Relaxed surfaces of LaCaCoN2 (Pnma)

Miller indices refer to the conventional cell with roughly a = 7.4 Å, b = 3.7 Å, c = 12.2 Å. A slab's termination, or an adsorbate's site, needn't be the most stable one. Unless it was free, the lattice is the bulk crystal's, which may come from another functional.

A (210) slab (16 Ca, 16 Co, 16 La and 32 N atoms), relaxed in r2SCAN:
80
Lattice="10.4403 0 0 0 12.1445 0 0 0 23.5302" pbc="T T F"
La 2.662 7.249 7.814
La 7.882 10.968 7.814
La 5.15 1.19 7.867
N 7.836 1.155 7.931
Co 7.841 2.994 7.871
Co 2.621 3.079 7.871
N 2.616 4.917 7.931
La 10.37 4.882 7.867
Co 0.028 9.048 7.866
Co 5.248 9.168 7.866
Ca 0.132 1.102 7.967
N 2.623 1.288 7.993
N 7.843 4.784 7.993
Ca 5.352 4.97 7.967
N 0.004 7.227 7.955
Ca 7.85 7.189 8.004
N 5.245 7.362 7.96
N 0.025 10.855 7.96
Ca 2.63 11.028 8.004
N 5.224 10.989 7.955
N 2.648 7.239 10.323
N 7.868 10.978 10.323
N 0.057 1.186 10.443
N 5.24 1.261 10.36
Co 0.036 3.003 10.421
Co 5.256 3.069 10.421
N 0.019 4.811 10.36
N 5.277 4.887 10.443
Co 2.658 9.065 10.413
Co 7.879 9.152 10.413
Ca 2.688 1.174 10.478
La 7.84 1.306 10.465
La 2.62 4.766 10.465
Ca 7.908 4.898 10.478
Ca 0.042 7.247 10.463
La 5.281 7.38 10.459
N 7.893 7.355 10.465
La 0.061 10.837 10.459
N 2.672 10.862 10.465
Ca 5.263 10.97 10.463
Ca 5.299 1.175 13.067
La 0.06 1.307 13.071
N 7.889 1.282 13.065
Co 2.683 2.993 13.117
Co 7.903 3.08 13.117
N 2.669 4.79 13.065
La 5.28 4.765 13.071
Ca 0.079 4.897 13.067
Ca 2.654 7.247 13.052
N 5.284 7.258 13.087
La 7.942 7.379 13.065
Co 0.086 9.141 13.109
Co 5.306 9.076 13.109
La 2.722 10.838 13.065
N 0.064 10.959 13.087
Ca 7.874 10.97 13.052
N 2.694 1.167 13.207
N 7.914 4.906 13.207
N 0.102 7.334 13.171
N 5.322 10.883 13.171
Ca 7.932 1.117 15.526
Ca 2.712 4.955 15.526
N 2.719 7.36 15.538
N 7.939 10.857 15.538
N 5.338 1.155 15.575
N 0.097 1.289 15.571
N 5.317 4.783 15.571
N 0.117 4.917 15.575
Ca 5.21 7.174 15.563
N 7.946 7.227 15.599
N 2.726 10.99 15.599
Ca 10.43 11.043 15.563
La 2.679 1.176 15.716
Co 5.313 2.976 15.665
Co 0.093 3.096 15.665
La 7.899 4.896 15.716
La 0.192 7.263 15.664
Co 7.94 9.066 15.659
Co 2.72 9.151 15.659
La 5.412 10.954 15.664

A (001) slab (8 Ca, 8 Co, 8 La and 16 N atoms), relaxed in r2SCAN:
40
Lattice="7.3394 0 0 0.0003 7.4254 0 0 0 25.4533" pbc="T T F"
La 6.41 2.783 7.804
La 6.41 6.496 7.804
N 0.836 0.927 7.867
N 4.62 0.927 7.928
Ca 2.735 2.783 7.878
N 0.836 4.64 7.867
N 4.62 4.64 7.928
Ca 2.735 6.496 7.878
Co 0.858 0.928 9.662
Co 4.618 0.927 9.718
Co 0.858 4.641 9.662
Co 4.618 4.64 9.718
N 0.91 0.926 11.461
N 4.584 0.929 11.541
La 2.704 2.785 11.464
Ca 6.448 2.784 11.549
N 0.91 4.639 11.461
N 4.584 4.642 11.541
La 2.704 6.497 11.464
Ca 6.448 6.497 11.549
Ca 0.892 0.929 13.904
N 2.755 2.784 13.912
Ca 0.892 4.641 13.904
N 2.755 6.496 13.912
La 4.636 0.928 13.99
N 6.429 2.787 13.992
La 4.636 4.641 13.99
N 6.43 6.499 13.992
Co 2.721 2.786 15.735
Co 2.722 6.498 15.735
Co 6.482 2.785 15.792
Co 6.482 6.497 15.792
N 2.719 2.785 17.525
N 2.72 6.498 17.525
La 0.93 0.93 17.649
Ca 4.604 0.93 17.575
N 6.504 2.786 17.586
La 0.93 4.642 17.649
Ca 4.604 4.643 17.575
N 6.504 6.498 17.586
